Relaxed structures: R-3c LaAlO3(01-12) on I4/mcm Ba3SiO5(001)

2 cells of LaAlO3(01-12) on 1 of Ba3SiO5(001), with [20-2-1] along [100]; the film is strained by −4.0% and −4.2% in the plane and +3.6% along its normal. The learned potential PET-MAD placed the film on the substrate, for up to three pairs of terminations. DFT then relaxed up to 6 Å on each side of the interface, with the rest of the substrate held and the rest of the film rigid, and the same atoms of each slab alone.

The interface (20 Al, 24 Ba, 20 La, 100 O and 8 Si atoms), relaxed in r2SCAN+rVV10:
172
Lattice="7.2517 0 0 0 7.2517 0 0 0 56" pbc="T T F"
O 7.238 7.24 6.922
Ba 6.087 1.927 6.986
Ba 1.157 5.317 6.982
O 0.989 2.771 8.598
O 6.267 4.454 8.582
O 4.512 1.065 8.69
O 2.743 6.19 8.676
Si 0.001 3.621 9.584
Si 3.626 7.249 9.561
Ba 0.002 0.002 9.707
Ba 3.626 3.628 9.655
O 2.65 0.859 10.594
O 6.375 2.658 10.594
O 0.876 4.599 10.582
O 4.601 6.378 10.587
O 0 0 12.396
Ba 4.944 1.318 12.396
Ba 1.318 2.308 12.396
O 3.626 3.626 12.396
Ba 5.934 4.944 12.396
Ba 2.308 5.934 12.396
O 2.697 0.929 14.222
O 6.323 2.697 14.222
O 0.929 4.555 14.222
O 4.555 6.323 14.222
Ba 0 0 15.206
Si 3.626 0 15.206
Si 0 3.626 15.206
Ba 3.626 3.626 15.206
O 4.555 0.929 16.19
O 0.929 2.697 16.19
O 6.323 4.555 16.19
O 2.697 6.323 16.19
O 0 0 18.016
Ba 2.308 1.318 18.016
Ba 5.934 2.308 18.016
O 3.626 3.626 18.016
Ba 1.318 4.944 18.016
Ba 4.944 5.934 18.016
O 4.555 0.929 19.843
O 0.929 2.697 19.843
O 6.323 4.555 19.843
O 2.697 6.323 19.843
Ba 0 0 20.826
Si 3.626 0 20.826
Si 0 3.626 20.826
Ba 3.626 3.626 20.826
O 2.697 0.929 21.81
O 6.323 2.697 21.81
O 0.929 4.555 21.81
O 4.555 6.323 21.81
Ba 4.926 1.298 23.616
Ba 1.323 2.31 23.646
Ba 5.936 4.948 23.639
O 3.595 3.68 23.657
Ba 2.32 5.947 23.668
O 0.054 7.225 23.655
O 6.307 2.691 25.171
O 2.822 1.023 25.563
O 0.88 4.525 25.581
O 4.654 6.424 25.566
Si 7.113 3.487 26.365
Ba 3.594 3.705 26.392
Ba 0.073 7.212 26.396
Si 3.722 0.083 26.565
O 0.648 2.369 27.23
O 5.995 4.24 27.261
O 2.753 6.379 27.482
O 4.631 0.987 27.614
Ba 2.181 1.866 29.253
Ba 5.562 5.759 29.303
O 0.202 0.213 29.37
La 5.943 2.259 29.37
O 3.774 3.845 29.415
O 0.359 3.922 29.57
La 1.957 5.548 29.644
O 2.087 0.048 31.321
O 5.62 0.462 31.323
Al 0.213 0.25 31.356
O 5.672 3.677 31.395
Al 3.866 3.839 31.383
O 3.996 5.714 31.396
O 0.391 2.047 31.456
O 3.684 2.022 31.46
Al 0.24 3.872 31.458
O 0.082 5.7 31.509
O 2.062 4.043 31.614
Al 3.864 0.253 31.656
O 3.834 0.245 33.447
O 0.262 0.251 33.386
La 2.023 2.09 33.383
La 5.688 2.07 33.386
O 0.174 3.875 33.423
O 3.935 3.873 33.407
La 2.026 5.67 33.437
La 5.69 5.662 33.404
O 5.676 0.07 35.31
O 0.062 2.062 35.342
O 2.046 3.708 35.294
O 3.687 5.686 35.349
Al 3.867 0.247 35.382
Al 0.232 0.259 35.362
O 2.051 0.405 35.421
O 4.018 2.067 35.405
Al 0.234 3.868 35.379
Al 3.864 3.877 35.359
O 5.677 4.03 35.421
O 0.392 5.692 35.405
O 3.919 0.22 37.316
O 0.19 0.292 37.317
La 2.062 2.061 37.317
La 5.676 2.075 37.316
O 0.293 3.846 37.316
O 3.815 3.918 37.317
La 2.05 5.701 37.316
La 5.687 5.687 37.317
O 2.058 0.106 39.211
O 3.718 2.072 39.227
O 5.684 3.732 39.211
O 0.093 5.698 39.227
Al 0.245 0.26 39.273
Al 3.871 0.26 39.273
O 5.684 0.411 39.335
O 0.399 2.074 39.319
Al 0.245 3.886 39.273
Al 3.871 3.886 39.273
O 2.058 4.037 39.335
O 4.024 5.699 39.319
O 0.3 0.227 41.23
O 3.822 0.299 41.23
La 2.057 2.082 41.23
La 5.694 2.068 41.23
O 0.197 3.925 41.23
O 3.926 3.853 41.23
La 2.068 5.694 41.23
La 5.683 5.708 41.23
O 5.691 0.113 43.125
O 0.099 2.079 43.14
O 2.065 3.739 43.125
O 3.725 5.705 43.14
Al 0.252 0.267 43.187
Al 3.878 0.267 43.187
O 2.065 0.418 43.248
O 4.031 2.08 43.232
Al 0.252 3.893 43.187
Al 3.878 3.893 43.187
O 5.691 4.044 43.248
O 0.405 5.706 43.232
O 3.942 0.217 45.091
La 5.692 2.09 45.111
O 0.316 3.843 45.091
La 2.066 5.716 45.111
O 0.196 0.316 45.161
La 2.085 2.069 45.209
O 3.822 3.942 45.161
La 5.71 5.695 45.209
Al 3.899 0.26 46.898
Al 0.273 3.885 46.898
O 2.096 0.157 47.02
O 5.722 3.783 47.02
O 3.844 2.053 47.053
O 0.218 5.678 47.053
O 5.66 0.409 47.192
O 0.286 2.128 47.209
O 2.034 4.035 47.192
O 3.912 5.754 47.209
Al 0.24 0.292 47.274
Al 3.865 3.918 47.274
La 5.593 2.196 48.825
La 1.967 5.822 48.825
O 0.453 0.089 49.113
O 4.078 3.715 49.113

The strained slab of R-3c LaAlO3(01-12) alone (20 Al, 20 La and 60 O atoms), relaxed in r2SCAN+rVV10:
100
Lattice="7.2517 0 0 0 7.2517 0 0 0 33.6" pbc="T T F"
O 0.024 0.431 6.948
O 3.64 4.067 6.941
La 5.742 1.969 7.249
La 2.108 5.603 7.247
Al 0.24 0.23 8.783
O 3.865 2.009 8.837
O 5.708 3.768 8.841
Al 3.865 3.857 8.771
O 0.238 5.635 8.849
O 2.082 0.142 8.852
O 0.239 2.084 9.027
O 3.865 5.71 9.025
O 5.642 0.312 9.053
O 2.015 3.938 9.051
Al 3.841 0.251 9.164
Al 0.215 3.876 9.164
O 0.302 0.191 10.896
La 5.67 2.047 10.948
La 2.027 2.069 10.858
O 3.929 3.815 10.895
La 2.045 5.673 10.947
La 5.652 5.694 10.858
O 3.783 0.305 10.969
O 0.156 3.929 10.969
O 5.669 0.074 12.804
O 0.065 2.058 12.837
O 2.043 3.7 12.804
O 3.691 5.683 12.836
Al 0.235 0.244 12.866
Al 3.856 0.25 12.904
O 2.048 0.401 12.947
O 4.014 2.063 12.931
Al 0.23 3.876 12.904
Al 3.861 3.87 12.866
O 5.674 4.027 12.947
O 0.388 5.689 12.931
O 3.916 0.217 14.841
O 0.186 0.289 14.842
La 2.058 2.058 14.842
La 5.673 2.072 14.842
O 0.29 3.842 14.841
O 3.812 3.915 14.842
La 2.047 5.698 14.842
La 5.684 5.684 14.842
O 2.055 0.103 16.737
O 5.681 3.729 16.737
Al 0.242 0.257 16.799
Al 3.868 0.257 16.799
O 0.395 2.07 16.844
O 3.715 2.069 16.752
Al 0.242 3.882 16.799
Al 3.868 3.883 16.799
O 0.089 5.695 16.752
O 4.021 5.696 16.844
O 5.681 0.408 16.86
O 2.055 4.034 16.86
O 0.297 0.224 18.755
O 3.819 0.296 18.756
La 2.054 2.079 18.755
La 5.691 2.064 18.756
O 3.923 3.849 18.755
O 0.193 3.922 18.756
La 2.065 5.69 18.756
La 5.68 5.705 18.755
O 5.688 0.11 20.65
Al 0.249 0.264 20.712
Al 3.875 0.264 20.712
O 0.096 2.076 20.666
O 2.062 3.736 20.65
Al 0.249 3.889 20.712
Al 3.875 3.889 20.712
O 3.722 5.702 20.666
O 2.062 0.415 20.774
O 4.028 2.077 20.758
O 5.687 4.041 20.774
O 0.402 5.703 20.758
O 3.938 0.214 22.616
La 5.688 2.087 22.636
O 0.312 3.84 22.616
La 2.062 5.713 22.636
O 0.192 0.313 22.687
La 2.081 2.066 22.734
O 3.818 3.939 22.687
La 5.707 5.691 22.734
Al 3.895 0.256 24.423
Al 0.269 3.882 24.423
O 2.093 0.154 24.545
O 5.719 3.78 24.545
O 3.84 2.05 24.579
O 0.214 5.675 24.579
O 5.657 0.406 24.717
O 0.283 2.125 24.734
O 2.031 4.032 24.717
O 3.909 5.751 24.734
Al 0.236 0.289 24.8
Al 3.862 3.915 24.8
La 5.589 2.193 26.351
La 1.964 5.819 26.351
O 0.449 0.086 26.639
O 4.075 3.712 26.639
